Relaxed structures from a DFT study of P on As's site at the intrinsic stacking fault on (111) in AlAs (F-43m)

They can include metastable forms and reference structures, such as a clean host or a free molecule. Learned potentials proposed many of the starting structures, and made any amorphous part.

A guest at one site (Al96As95P), relaxed in r2SCAN:
192
Lattice="12.0466 -6.9551 0 0 13.9102 0 0 0 26.2534" pbc="T T T"
As 6.026 -3.479 2.448
As 10.04 -3.478 2.447
As 0 0 2.447
As 4.016 -0.001 2.447
As 8.032 0 2.445
As 2.008 3.477 2.447
As 6.021 3.476 2.448
As 10.039 3.478 2.447
As 0 6.957 2.448
As 4.016 6.955 2.445
As 8.032 6.954 2.447
As 2.008 10.433 2.447
Al 8.034 -4.638 3.271
Al 2.008 -1.159 3.268
Al 6.024 -1.16 3.266
Al 10.04 -1.159 3.266
Al 0.001 2.318 3.268
Al 4.014 2.317 3.271
Al 8.031 2.318 3.265
Al 2.008 5.796 3.266
Al 6.023 5.795 3.266
Al 10.04 5.796 3.268
Al 0.001 9.276 3.271
Al 4.017 9.273 3.266
As 8.037 -4.64 5.732
As 2.008 -1.159 5.728
As 6.025 -1.16 5.725
As 10.039 -1.158 5.725
As 0 2.318 5.728
As 4.011 2.315 5.732
As 8.03 2.317 5.725
As 2.008 5.797 5.725
As 6.023 5.795 5.725
As 10.039 5.796 5.728
As 0 9.279 5.732
As 4.017 9.273 5.725
Al 4.017 -2.319 6.544
Al 8.033 -2.319 6.545
Al 6.023 1.158 6.545
Al 10.039 1.16 6.545
Al 0 4.638 6.544
Al 4.015 4.636 6.545
Al 8.03 4.636 6.544
Al 2.009 8.115 6.545
Al 6.025 8.113 6.545
Al 10.045 -5.8 6.556
Al 2.002 1.155 6.556
Al 0 11.598 6.556
As 10.049 -5.802 9.019
As 4.017 -2.319 9.002
As 8.033 -2.319 9.004
As 1.998 1.153 9.019
As 6.023 1.157 9.004
As 10.038 1.16 9.004
As 0 4.638 9.001
As 4.014 4.636 9.004
As 8.03 4.636 9.001
As 2.009 8.116 9.004
As 6.025 8.112 9.004
As 0 11.603 9.019
Al 6.025 -3.479 9.827
Al 10.041 -3.478 9.829
Al 4.015 -0.002 9.829
Al 8.032 0 9.83
Al 2.006 3.477 9.829
Al 6.022 3.477 9.827
Al 10.039 3.479 9.829
Al 0 6.956 9.827
Al 4.016 6.955 9.83
Al 8.033 6.953 9.829
Al 2.009 10.434 9.829
Al 0 0 9.893
As 6.026 -3.479 12.293
As 10.049 -3.493 12.295
P 0 0 12.297
As 3.998 -0.001 12.295
As 8.031 0 12.297
As 1.999 3.462 12.295
As 6.021 3.476 12.293
As 10.047 3.493 12.295
As 0 6.958 12.293
As 4.016 6.955 12.297
As 8.049 6.954 12.295
As 2 10.448 12.295
Al 10.089 -5.825 13.098
Al 4.017 -2.32 13.116
Al 8.038 -2.326 13.118
Al 1.958 1.13 13.098
Al 6.014 1.156 13.118
Al 10.042 1.169 13.118
Al 0 4.638 13.116
Al 4.009 4.629 13.118
Al 8.03 4.635 13.116
Al 2.005 8.124 13.118
Al 6.033 8.111 13.118
Al 0 11.65 13.098
As 10.048 -5.801 15.57
As 4.018 -2.32 15.583
As 8.034 -2.32 15.584
As 1.999 1.154 15.571
As 6.021 1.158 15.584
As 10.039 1.162 15.584
As 0 4.639 15.582
As 4.014 4.635 15.584
As 8.029 4.635 15.582
As 2.008 8.117 15.584
As 6.026 8.113 15.584
As 0 11.602 15.57
Al 6.025 -3.479 16.402
Al 10.043 -3.482 16.396
Al 0 0 16.412
Al 4.01 -0.001 16.396
Al 8.032 0 16.401
Al 2.005 3.473 16.396
Al 6.022 3.476 16.402
Al 10.042 3.482 16.396
Al 0.001 6.957 16.402
Al 4.016 6.955 16.401
Al 8.037 6.954 16.396
Al 2.006 10.437 16.396
As 6.024 -3.478 18.861
As 10.04 -3.48 18.857
As 0 0 18.868
As 4.014 0 18.857
As 8.032 0 18.86
As 2.008 3.475 18.857
As 6.024 3.477 18.861
As 10.041 3.479 18.857
As 0 6.955 18.861
As 4.016 6.955 18.86
As 8.034 6.955 18.857
As 2.007 10.434 18.857
Al 8.032 -4.637 19.679
Al 2.009 -1.16 19.682
Al 6.022 -1.159 19.678
Al 10.039 -1.161 19.678
Al 0.001 2.319 19.682
Al 4.015 2.318 19.679
Al 8.033 2.319 19.678
Al 2.008 5.794 19.678
Al 6.025 5.797 19.678
Al 10.039 5.795 19.682
Al 0 9.274 19.679
Al 4.015 9.274 19.678
As 8.032 -4.637 22.139
As 2.009 -1.16 22.142
As 6.023 -1.159 22.139
As 10.039 -1.16 22.139
As 0 2.319 22.142
As 4.016 2.318 22.139
As 8.032 2.318 22.139
As 2.008 5.795 22.139
As 6.024 5.796 22.139
As 10.039 5.795 22.142
As 0 9.273 22.139
As 4.016 9.273 22.139
Al 10.039 -5.796 22.961
Al 4.017 -2.319 22.961
Al 8.031 -2.319 22.959
Al 2.009 1.159 22.961
Al 6.024 1.159 22.959
Al 10.04 1.159 22.959
Al 0.001 4.637 22.961
Al 4.016 4.636 22.959
Al 8.031 4.636 22.961
Al 2.008 8.114 22.959
Al 6.024 8.114 22.959
Al 0.001 11.591 22.961
As 10.039 -5.796 25.421
As 4.017 -2.319 25.422
As 8.032 -2.319 25.419
As 2.008 1.159 25.421
As 6.024 1.159 25.419
As 10.039 1.159 25.419
As 0 4.637 25.421
As 4.016 4.636 25.419
As 8.031 4.636 25.421
As 2.008 8.114 25.419
As 6.024 8.114 25.419
As 0 11.591 25.421
Al 6.025 -3.479 26.241
Al 10.039 -3.478 26.24
Al 0.001 0 26.24
Al 4.016 0 26.24
Al 8.032 0 26.239
Al 2.008 3.477 26.24
Al 6.023 3.476 26.241
Al 10.039 3.477 26.24
Al 0.001 6.956 26.241
Al 4.016 6.955 26.239
Al 8.032 6.955 26.24
Al 2.008 10.432 26.24

A guest at one site (Al96As95P), relaxed in r2SCAN:
192
Lattice="12.0466 -6.9551 0 0 13.9102 0 0 0 26.2534" pbc="T T T"
As 6.024 -3.478 2.446
As 10.039 -3.477 2.444
As 0 0 2.445
As 4.016 0 2.445
As 8.032 0 2.446
As 2.008 3.478 2.445
As 6.024 3.478 2.444
As 10.039 3.477 2.446
As 0 6.955 2.446
As 4.016 6.955 2.446
As 8.031 6.955 2.446
As 2.008 10.432 2.444
Al 8.032 -4.637 3.266
Al 2.008 -1.159 3.265
Al 6.024 -1.159 3.265
Al 10.04 -1.16 3.266
Al 0 2.319 3.265
Al 4.016 2.319 3.265
Al 8.031 2.318 3.266
Al 2.008 5.796 3.265
Al 6.023 5.796 3.266
Al 10.039 5.796 3.265
Al 0 9.274 3.266
Al 4.016 9.274 3.266
As 8.033 -4.638 5.726
As 2.008 -1.159 5.725
As 6.024 -1.159 5.725
As 10.04 -1.16 5.726
As 0 2.318 5.725
As 4.016 2.318 5.725
As 8.03 2.318 5.726
As 2.008 5.796 5.725
As 6.022 5.795 5.726
As 10.039 5.796 5.725
As 0 9.275 5.726
As 4.016 9.275 5.726
Al 10.041 -5.797 6.547
Al 4.016 -2.317 6.547
Al 8.032 -2.318 6.544
Al 2.008 1.159 6.544
Al 6.022 1.158 6.547
Al 10.039 1.159 6.544
Al 0.002 4.636 6.547
Al 4.014 4.636 6.547
Al 8.031 4.637 6.544
Al 2.008 8.115 6.544
Al 6.024 8.114 6.544
Al 0 11.594 6.547
As 10.042 -5.797 9.007
As 4.015 -2.315 9.007
As 8.031 -2.318 9.003
As 2.008 1.159 9.003
As 6.02 1.158 9.007
As 10.039 1.159 9.003
As 0.003 4.635 9.007
As 4.013 4.635 9.007
As 8.032 4.637 9.003
As 2.008 8.114 9.003
As 6.024 8.114 9.003
As 0.001 11.595 9.007
Al 6.023 -3.477 9.829
Al 10.039 -3.477 9.829
Al 0.006 0.003 9.84
Al 4.011 0.003 9.84
Al 8.031 0 9.829
Al 2.008 3.472 9.84
Al 6.024 3.478 9.829
Al 10.04 3.478 9.829
Al 0 6.954 9.829
Al 4.016 6.954 9.829
Al 8.032 6.956 9.829
Al 2.008 10.432 9.829
As 6.022 -3.477 12.296
As 10.038 -3.477 12.294
As 0.01 0.005 12.31
As 4.006 0.005 12.31
As 8.03 0.001 12.296
As 2.008 3.466 12.311
As 6.025 3.478 12.294
As 10.04 3.478 12.296
As 0 6.954 12.296
As 4.016 6.954 12.296
As 8.032 6.956 12.296
As 2.008 10.431 12.294
Al 10.04 -5.794 13.121
Al 4.014 -2.318 13.121
Al 8.03 -2.318 13.119
Al 6.022 1.16 13.121
Al 10.039 1.159 13.12
Al -0.001 4.635 13.121
Al 4.016 4.635 13.121
Al 8.032 4.637 13.119
Al 2.008 8.113 13.119
Al 6.023 8.114 13.12
Al 0.002 11.592 13.121
Al 2.008 1.159 13.182
As 10.057 -5.795 15.587
As 4.006 -2.304 15.587
As 8.029 -2.317 15.586
P 2.008 1.159 15.586
As 6.006 1.16 15.587
As 10.039 1.159 15.587
As 0.008 4.621 15.587
As 4.008 4.621 15.586
As 8.034 4.638 15.586
As 2.008 8.111 15.586
As 6.024 8.114 15.587
As 0.01 11.607 15.587
Al 6.016 -3.471 16.402
Al 10.038 -3.477 16.403
Al 0.05 0.029 16.382
Al 3.966 0.029 16.382
Al 8.022 0.003 16.402
Al 2.008 3.42 16.382
Al 6.025 3.478 16.403
Al 10.047 3.484 16.402
Al 0.002 6.945 16.403
Al 4.014 6.945 16.403
Al 8.041 6.958 16.403
Al 2.008 10.431 16.403
As 0.009 0.005 18.846
As 4.007 0.005 18.846
As 2.008 3.467 18.846
As 6.021 -3.477 18.861
As 10.039 -3.478 18.862
As 8.029 0.002 18.861
As 6.023 3.477 18.862
As 10.041 3.478 18.861
As 0 6.953 18.861
As 4.016 6.953 18.861
As 8.033 6.957 18.861
As 2.008 10.433 18.862
Al 8.031 -4.635 19.68
Al 2.008 -1.157 19.68
Al 6.017 -1.155 19.67
Al 10.037 -1.159 19.68
Al 0.002 2.317 19.68
Al 4.014 2.317 19.68
Al 8.032 2.32 19.68
Al 2.008 5.788 19.67
Al 6.025 5.796 19.68
Al 10.046 5.8 19.67
Al 0.001 9.272 19.68
Al 4.015 9.272 19.68
As 8.03 -4.636 22.14
As 2.008 -1.159 22.139
As 6.02 -1.157 22.132
As 10.038 -1.159 22.14
As 0 2.318 22.139
As 4.015 2.318 22.139
As 8.032 2.319 22.14
As 2.008 5.792 22.132
As 6.024 5.796 22.14
As 10.043 5.798 22.132
As 0 9.273 22.14
As 4.015 9.273 22.14
Al 10.039 -5.796 22.958
Al 4.016 -2.318 22.958
Al 8.028 -2.316 22.956
Al 2.008 1.159 22.96
Al 6.024 1.159 22.958
Al 10.039 1.159 22.96
Al 0 4.637 22.958
Al 4.016 4.637 22.958
Al 8.034 4.639 22.956
Al 2.008 8.111 22.956
Al 6.023 8.114 22.96
Al 0 11.592 22.958
As 10.039 -5.796 25.418
As 4.016 -2.318 25.418
As 8.03 -2.318 25.417
As 2.008 1.159 25.419
As 6.024 1.159 25.418
As 10.039 1.159 25.42
As 0 4.637 25.418
As 4.016 4.637 25.418
As 8.033 4.638 25.417
As 2.008 8.113 25.417
As 6.024 8.114 25.42
As 0 11.592 25.418
Al 6.024 -3.477 26.239
Al 10.038 -3.477 26.237
Al 0 0 26.239
Al 4.016 0 26.238
Al 8.031 0 26.239
Al 2.008 3.478 26.238
Al 6.024 3.478 26.237
Al 10.039 3.478 26.239
Al 0 6.955 26.239
Al 4.016 6.955 26.239
Al 8.032 6.955 26.239
Al 2.008 10.432 26.237

A guest at one site (Al96As95P), relaxed in r2SCAN:
192
Lattice="12.0466 -6.9551 0 0 13.9102 0 0 0 26.2534" pbc="T T T"
As 6.025 -3.478 2.447
As 0.001 0 2.449
As 4.015 0 2.449
As 8.032 -0.001 2.447
As 2.008 3.477 2.449
As 10.038 3.477 2.447
As 0.001 6.956 2.447
As 4.016 6.956 2.447
As 8.031 6.955 2.447
As 10.044 -3.48 2.454
As 6.019 3.475 2.454
As 2.008 10.438 2.454
Al 8.032 -4.637 3.267
Al 2.008 -1.152 3.277
Al 6.024 -1.159 3.266
Al 10.04 -1.159 3.267
Al 0.006 2.315 3.277
Al 4.01 2.315 3.277
Al 8.031 2.318 3.267
Al 2.008 5.796 3.266
Al 6.023 5.796 3.267
Al 10.039 5.796 3.266
Al 0 9.275 3.267
Al 4.016 9.275 3.267
As 8.031 -4.637 5.726
As 6.022 -1.158 5.725
As 10.04 -1.159 5.726
As 2.008 -1.147 5.741
As 0.01 2.313 5.741
As 4.005 2.312 5.741
As 8.031 2.318 5.726
As 2.008 5.795 5.725
As 6.023 5.796 5.726
As 10.04 5.797 5.725
As 0 9.274 5.726
As 4.016 9.274 5.726
Al 10.04 -5.794 6.545
Al 4.014 -2.318 6.545
Al 8.03 -2.318 6.542
Al 6.022 1.161 6.545
Al 10.039 1.159 6.546
Al 0 4.635 6.545
Al 4.016 4.635 6.545
Al 8.032 4.638 6.542
Al 2.008 8.113 6.542
Al 6.024 8.114 6.546
Al 0.002 11.593 6.545
Al 2.008 1.159 6.608
As 10.056 -5.796 9.002
As 4.007 -2.303 9.002
As 8.029 -2.317 9.001
P 2.008 1.159 9.004
As 6.006 1.159 9.002
As 10.039 1.159 9.005
As 0.009 4.622 9.002
As 4.006 4.622 9.002
As 8.033 4.638 9.001
As 2.008 8.112 9.001
As 6.023 8.114 9.005
As 0.008 11.607 9.002
Al 6.017 -3.47 9.826
Al 10.039 -3.477 9.823
Al 0.05 0.029 9.807
Al 3.965 0.029 9.808
Al 8.022 0.002 9.826
Al 2.008 3.42 9.807
Al 6.024 3.478 9.823
Al 10.045 3.485 9.826
Al 0.003 6.946 9.826
Al 4.013 6.946 9.826
Al 8.041 6.957 9.826
Al 2.008 10.432 9.823
As 6.021 -3.476 12.292
As 10.037 -3.476 12.29
As 0.009 0.005 12.279
As 4.006 0.005 12.279
As 8.029 0.001 12.292
As 2.008 3.467 12.279
As 6.025 3.479 12.29
As 10.041 3.479 12.292
As 0 6.953 12.292
As 4.015 6.953 12.292
As 8.033 6.956 12.292
As 2.008 10.431 12.29
Al 10.044 -5.796 13.111
Al 4.013 -2.314 13.111
Al 8.03 -2.318 13.117
Al 2.007 1.159 13.127
Al 6.018 1.159 13.111
Al 10.039 1.159 13.116
Al 0.002 4.632 13.111
Al 4.013 4.632 13.111
Al 8.032 4.637 13.117
Al 2.008 8.113 13.117
Al 6.023 8.114 13.116
Al 0.003 11.596 13.111
As 10.041 -5.797 15.58
As 4.016 -2.316 15.58
As 8.032 -2.319 15.584
As 2.008 1.159 15.591
As 6.021 1.158 15.58
As 10.039 1.159 15.583
As 0.002 4.636 15.58
As 4.014 4.636 15.58
As 8.031 4.637 15.584
As 2.008 8.115 15.584
As 6.024 8.115 15.583
As 0 11.594 15.58
Al 6.023 -3.476 16.401
Al 10.041 -3.478 16.4
Al -0.001 0 16.405
Al 4.017 0 16.405
Al 8.03 0.001 16.401
Al 2.008 3.479 16.405
Al 6.022 3.477 16.4
Al 10.04 3.479 16.401
Al 0.001 6.954 16.401
Al 4.016 6.954 16.401
Al 8.032 6.956 16.401
Al 2.008 10.435 16.4
As 6.023 -3.477 18.861
As 10.04 -3.478 18.86
As 0 0 18.864
As 4.016 0 18.864
As 8.031 0 18.861
As 2.008 3.479 18.864
As 6.023 3.478 18.86
As 10.039 3.478 18.861
As 0 6.955 18.861
As 4.016 6.955 18.861
As 8.032 6.955 18.861
As 2.008 10.433 18.86
Al 8.032 -4.636 19.68
Al 2.008 -1.159 19.682
Al 6.024 -1.159 19.683
Al 10.039 -1.159 19.68
Al 0 2.319 19.682
Al 4.016 2.319 19.682
Al 8.031 2.319 19.68
Al 2.008 5.797 19.683
Al 6.024 5.796 19.68
Al 10.039 5.796 19.683
Al 0.001 9.274 19.68
Al 4.016 9.274 19.68
As 8.032 -4.637 22.141
As 2.008 -1.159 22.142
As 6.025 -1.159 22.143
As 10.039 -1.159 22.141
As 0 2.319 22.142
As 4.016 2.319 22.142
As 8.031 2.319 22.141
As 2.008 5.797 22.143
As 6.023 5.796 22.141
As 10.038 5.796 22.143
As 0.001 9.274 22.141
As 4.016 9.274 22.141
Al 10.039 -5.796 22.962
Al 4.016 -2.318 22.962
Al 8.033 -2.319 22.963
Al 2.008 1.159 22.962
Al 6.024 1.159 22.962
Al 10.039 1.159 22.96
Al 0 4.637 22.962
Al 4.016 4.637 22.962
Al 8.03 4.636 22.963
Al 2.008 8.116 22.963
Al 6.024 8.115 22.96
Al 0 11.592 22.962
As 10.039 -5.796 25.422
As 4.016 -2.318 25.422
As 8.034 -2.319 25.423
As 2.008 1.159 25.422
As 6.024 1.159 25.422
As 10.039 1.159 25.42
As 0.001 4.637 25.422
As 4.016 4.637 25.422
As 8.029 4.636 25.423
As 2.008 8.117 25.423
As 6.024 8.114 25.42
As 0 11.592 25.422
Al 6.024 -3.478 26.241
Al 10.042 -3.479 26.246
Al 0.001 0 26.242
Al 4.016 0 26.242
Al 8.032 0 26.241
Al 2.008 3.477 26.242
Al 6.021 3.476 26.245
Al 10.039 3.478 26.241
Al 0.001 6.956 26.241
Al 4.016 6.956 26.241
Al 8.031 6.955 26.241
Al 2.008 10.436 26.246

A guest at one site (Al96As95P), relaxed in r2SCAN:
192
Lattice="12.0466 -6.9551 0 0 13.9102 0 0 0 26.2534" pbc="T T T"
Al 0 0.001 0.049
As 6.022 -3.476 2.445
As 10.048 -3.491 2.446
P 0 0.001 2.446
As 3.998 0.001 2.446
As 8.031 0.001 2.447
As 1.999 3.464 2.446
As 6.025 3.48 2.445
As 10.047 3.494 2.446
As 0 6.954 2.445
As 4.016 6.956 2.447
As 8.048 6.956 2.446
As 1.999 10.449 2.446
Al 1.958 -1.129 3.243
Al 0 2.262 3.243
Al 10.089 5.826 3.243
Al 8.031 -4.636 3.262
Al 6.014 -1.156 3.263
Al 10.041 -1.167 3.263
Al 4.016 2.319 3.262
Al 8.038 2.326 3.263
Al 2.005 5.788 3.263
Al 6.033 5.799 3.263
Al 0 9.274 3.262
Al 4.009 9.281 3.263
As 8.032 -4.636 5.722
As 1.999 -1.153 5.707
As 6.022 -1.157 5.722
As 10.038 -1.16 5.722
As 0 2.309 5.707
As 4.015 2.319 5.722
As 8.033 2.32 5.722
As 2.008 5.795 5.722
As 6.025 5.798 5.722
As 10.048 5.802 5.708
As 0 9.275 5.722
As 4.014 9.275 5.722
Al 10.041 -5.796 6.541
Al 4.009 -2.313 6.531
Al 8.03 -2.318 6.541
Al 2.006 1.159 6.541
Al 6.024 1.162 6.541
Al 10.04 1.159 6.541
Al 0 4.63 6.531
Al 4.017 4.637 6.541
Al 8.038 4.642 6.531
Al 2.007 8.114 6.541
Al 6.023 8.117 6.541
Al 0 11.595 6.541
As 10.039 -5.795 9
As 4.012 -2.315 8.993
As 8.03 -2.317 9
As 2.007 1.16 8.999
As 6.024 1.161 9
As 10.039 1.159 9
As 0 4.634 8.993
As 4.016 4.638 9
As 8.035 4.64 8.993
As 2.007 8.115 9
As 6.023 8.116 9
As 0 11.593 9
Al 6.02 -3.475 9.823
Al 10.039 -3.477 9.825
Al 0 0.001 9.826
Al 4.015 0.001 9.825
Al 8.031 0.001 9.826
Al 2.008 3.478 9.825
Al 6.026 3.48 9.823
Al 10.039 3.479 9.825
Al 0 6.953 9.823
Al 4.016 6.956 9.826
Al 8.031 6.957 9.825
Al 2.008 10.434 9.825
As 6.022 -3.476 12.291
As 10.039 -3.476 12.292
As 0 0.001 12.293
As 4.015 0.001 12.292
As 8.031 0.001 12.293
As 2.008 3.479 12.292
As 6.024 3.479 12.291
As 10.039 3.479 12.292
As 0 6.955 12.291
As 4.015 6.956 12.293
As 8.031 6.956 12.292
As 2.008 10.434 12.292
Al 10.038 -5.795 13.118
Al 4.015 -2.317 13.119
Al 8.03 -2.318 13.118
Al 2.008 1.16 13.118
Al 6.023 1.161 13.118
Al 10.039 1.16 13.118
Al 0 4.637 13.119
Al 4.016 4.637 13.118
Al 8.031 4.638 13.119
Al 2.007 8.115 13.118
Al 6.023 8.116 13.118
Al 0 11.593 13.118
As 10.039 -5.795 15.586
As 4.016 -2.318 15.587
As 8.031 -2.318 15.585
As 2.008 1.16 15.586
As 6.023 1.16 15.585
As 10.039 1.16 15.585
As 0 4.638 15.587
As 4.015 4.637 15.585
As 8.031 4.637 15.587
As 2.007 8.115 15.585
As 6.024 8.115 15.585
As 0 11.593 15.586
Al 6.024 -3.477 16.406
Al 10.039 -3.477 16.405
Al 0 0.001 16.405
Al 4.016 0.001 16.405
Al 8.031 0.001 16.404
Al 2.008 3.478 16.405
Al 6.023 3.478 16.406
Al 10.039 3.479 16.405
Al 0 6.957 16.406
Al 4.016 6.956 16.404
Al 8.031 6.956 16.405
Al 2.008 10.434 16.405
As 6.025 -3.478 18.866
As 10.039 -3.477 18.865
As 0 0.001 18.864
As 4.015 0.001 18.865
As 8.031 0.001 18.863
As 2.007 3.478 18.865
As 6.021 3.477 18.866
As 10.039 3.479 18.865
As 0 6.958 18.866
As 4.016 6.956 18.863
As 8.031 6.956 18.865
As 2.008 10.434 18.865
Al 8.033 -4.637 19.688
Al 2.007 -1.158 19.685
Al 6.024 -1.159 19.684
Al 10.039 -1.158 19.684
Al 0 2.319 19.685
Al 4.013 2.318 19.688
Al 8.031 2.319 19.684
Al 2.008 5.797 19.684
Al 6.023 5.796 19.684
Al 10.039 5.797 19.685
Al 0 9.277 19.688
Al 4.016 9.274 19.684
As 8.036 -4.639 22.15
As 2.008 -1.158 22.145
As 6.024 -1.159 22.143
As 10.039 -1.157 22.143
As 0 2.319 22.145
As 4.011 2.316 22.15
As 8.03 2.319 22.143
As 2.008 5.798 22.143
As 6.023 5.796 22.143
As 10.039 5.797 22.145
As 0 9.28 22.15
As 4.017 9.274 22.143
Al 10.045 -5.798 22.973
Al 4.016 -2.318 22.963
Al 8.032 -2.318 22.963
Al 2.002 1.157 22.973
Al 6.023 1.159 22.963
Al 10.039 1.161 22.963
Al 0 4.638 22.963
Al 4.015 4.637 22.963
Al 8.031 4.637 22.963
Al 2.008 8.116 22.963
Al 6.024 8.115 22.963
Al 0 11.6 22.973
As 10.049 -5.801 25.436
As 4.014 -2.317 25.422
As 8.032 -2.318 25.422
As 1.998 1.154 25.436
As 6.023 1.16 25.422
As 10.039 1.16 25.422
As 0 4.636 25.422
As 4.015 4.638 25.422
As 8.032 4.638 25.422
As 2.008 8.116 25.422
As 6.024 8.115 25.422
As 0 11.604 25.436
Al 6.023 -3.476 26.239
Al 10.038 -3.479 26.241
Al 4.014 0.003 26.241
Al 8.031 0.001 26.241
Al 2.009 3.477 26.241
Al 6.024 3.479 26.239
Al 10.041 3.479 26.241
Al 0 6.955 26.239
Al 4.016 6.956 26.241
Al 8.033 6.958 26.241
Al 2.006 10.434 26.241

A guest at one site (Al96As95P), relaxed in r2SCAN:
192
Lattice="12.0466 -6.9551 0 0 13.9102 0 0 0 26.2534" pbc="T T T"
As 6.021 -3.476 2.443
As 10.039 -3.477 2.444
As 0.009 0.006 2.429
As 4.007 0.006 2.429
As 8.03 0.002 2.443
As 2.008 3.468 2.429
As 6.023 3.478 2.444
As 10.041 3.479 2.443
As 0 6.954 2.443
As 4.016 6.954 2.443
As 8.033 6.957 2.443
As 2.008 10.434 2.444
Al 8.031 -4.635 3.262
Al 2.008 -1.157 3.262
Al 6.017 -1.155 3.253
Al 10.037 -1.159 3.262
Al 0.002 2.318 3.262
Al 4.014 2.318 3.262
Al 8.032 2.321 3.262
Al 2.008 5.789 3.253
Al 6.025 5.796 3.262
Al 10.046 5.8 3.253
Al 0.001 9.273 3.262
Al 4.014 9.273 3.262
As 8.031 -4.636 5.722
As 2.008 -1.158 5.722
As 6.02 -1.157 5.715
As 10.038 -1.158 5.722
As 0 2.319 5.722
As 4.015 2.319 5.722
As 8.032 2.32 5.722
As 2.008 5.792 5.715
As 6.024 5.797 5.722
As 10.043 5.799 5.715
As 0 9.273 5.722
As 4.015 9.273 5.722
Al 10.039 -5.795 6.54
Al 4.016 -2.318 6.54
Al 8.028 -2.316 6.538
Al 2.008 1.16 6.542
Al 6.023 1.16 6.54
Al 10.039 1.16 6.542
Al 0 4.637 6.54
Al 4.016 4.637 6.54
Al 8.034 4.639 6.538
Al 2.008 8.111 6.538
Al 6.024 8.115 6.542
Al 0 11.592 6.54
As 10.039 -5.796 9
As 4.016 -2.318 9
As 8.03 -2.317 8.998
As 2.008 1.16 9.001
As 6.024 1.16 9
As 10.039 1.16 9.001
As 0 4.637 9
As 4.016 4.637 9
As 8.032 4.638 8.998
As 2.008 8.113 8.998
As 6.023 8.115 9.001
As 0 11.592 9
Al 6.023 -3.477 9.827
Al 10.038 -3.477 9.825
Al 0 0.001 9.827
Al 4.016 0 9.827
Al 8.031 0 9.827
Al 2.008 3.478 9.827
Al 6.024 3.479 9.825
Al 10.039 3.478 9.827
Al 0 6.956 9.827
Al 4.016 6.956 9.827
Al 8.032 6.956 9.827
Al 2.008 10.432 9.825
As 6.024 -3.477 12.294
As 10.039 -3.477 12.293
As 0 0 12.294
As 4.016 0 12.294
As 8.031 0 12.294
As 2.008 3.478 12.294
As 6.023 3.478 12.293
As 10.039 3.478 12.294
As 0.001 6.956 12.294
As 4.015 6.956 12.294
As 8.031 6.955 12.294
As 2.008 10.433 12.293
Al 10.039 -5.795 13.12
Al 4.015 -2.318 13.12
Al 8.032 -2.318 13.121
Al 2.008 1.16 13.12
Al 6.023 1.16 13.12
Al 10.039 1.16 13.119
Al 0 4.637 13.12
Al 4.016 4.637 13.12
Al 8.03 4.637 13.121
Al 2.008 8.116 13.121
Al 6.023 8.115 13.119
Al 0 11.592 13.12
As 10.039 -5.796 15.587
As 4.016 -2.317 15.588
As 8.033 -2.319 15.589
As 2.008 1.16 15.587
As 6.023 1.159 15.588
As 10.039 1.16 15.586
As 0.001 4.637 15.587
As 4.015 4.637 15.587
As 8.029 4.636 15.589
As 2.008 8.117 15.589
As 6.024 8.115 15.586
As 0 11.593 15.587
Al 6.024 -3.477 16.406
Al 10.041 -3.478 16.41
Al 0.001 0.001 16.407
Al 4.015 0.001 16.407
Al 8.032 0 16.406
Al 2.008 3.478 16.407
Al 6.021 3.477 16.41
Al 10.039 3.478 16.406
Al 0.001 6.956 16.406
Al 4.016 6.956 16.406
Al 8.031 6.955 16.406
Al 2.008 10.436 16.41
As 6.024 -3.477 18.865
As 10.044 -3.48 18.871
As 0 0.001 18.867
As 4.015 0.001 18.867
As 8.032 0 18.865
As 2.008 3.478 18.867
As 6.019 3.475 18.871
As 10.038 3.478 18.865
As 0 6.956 18.865
As 4.015 6.956 18.865
As 8.031 6.955 18.865
As 2.008 10.439 18.871
Al 8.032 -4.637 19.684
Al 2.008 -1.152 19.694
Al 6.024 -1.159 19.684
Al 10.04 -1.159 19.684
Al 0.006 2.316 19.694
Al 4.01 2.315 19.694
Al 8.031 2.318 19.684
Al 2.008 5.797 19.684
Al 6.023 5.796 19.684
Al 10.039 5.796 19.684
Al 0 9.275 19.684
Al 4.016 9.275 19.684
As 8.032 -4.637 22.144
As 6.022 -1.158 22.143
As 10.039 -1.159 22.144
As 8.031 2.319 22.144
As 2.008 5.795 22.143
As 6.023 5.796 22.144
As 10.04 5.797 22.143
As 0 9.274 22.144
As 4.016 9.274 22.144
As 2.008 -1.147 22.158
As 0.01 2.313 22.158
As 4.006 2.313 22.158
Al 10.04 -5.794 22.963
Al 4.014 -2.318 22.963
Al 8.03 -2.317 22.961
Al 2.008 1.16 23.024
Al 6.022 1.161 22.963
Al 10.039 1.16 22.963
Al 0 4.635 22.963
Al 4.017 4.635 22.963
Al 8.032 4.638 22.961
Al 2.008 8.114 22.961
Al 6.024 8.115 22.963
Al 0.002 11.593 22.963
As 10.056 -5.796 25.421
As 4.007 -2.303 25.421
As 8.029 -2.317 25.42
P 2.008 1.16 25.421
As 6.006 1.159 25.421
As 10.039 1.16 25.422
As 0.009 4.622 25.421
As 4.007 4.622 25.421
As 8.033 4.638 25.42
As 2.008 8.113 25.42
As 6.023 8.115 25.422
As 0.009 11.607 25.421
Al 6.017 -3.47 26.238
Al 10.039 -3.477 26.237
Al 0.05 0.029 26.218
Al 3.966 0.029 26.218
Al 8.022 0.003 26.238
Al 2.008 3.42 26.218
Al 6.024 3.478 26.237
Al 10.046 3.485 26.238
Al 0.003 6.946 26.238
Al 4.013 6.946 26.238
Al 8.041 6.958 26.238
Al 2.008 10.433 26.237
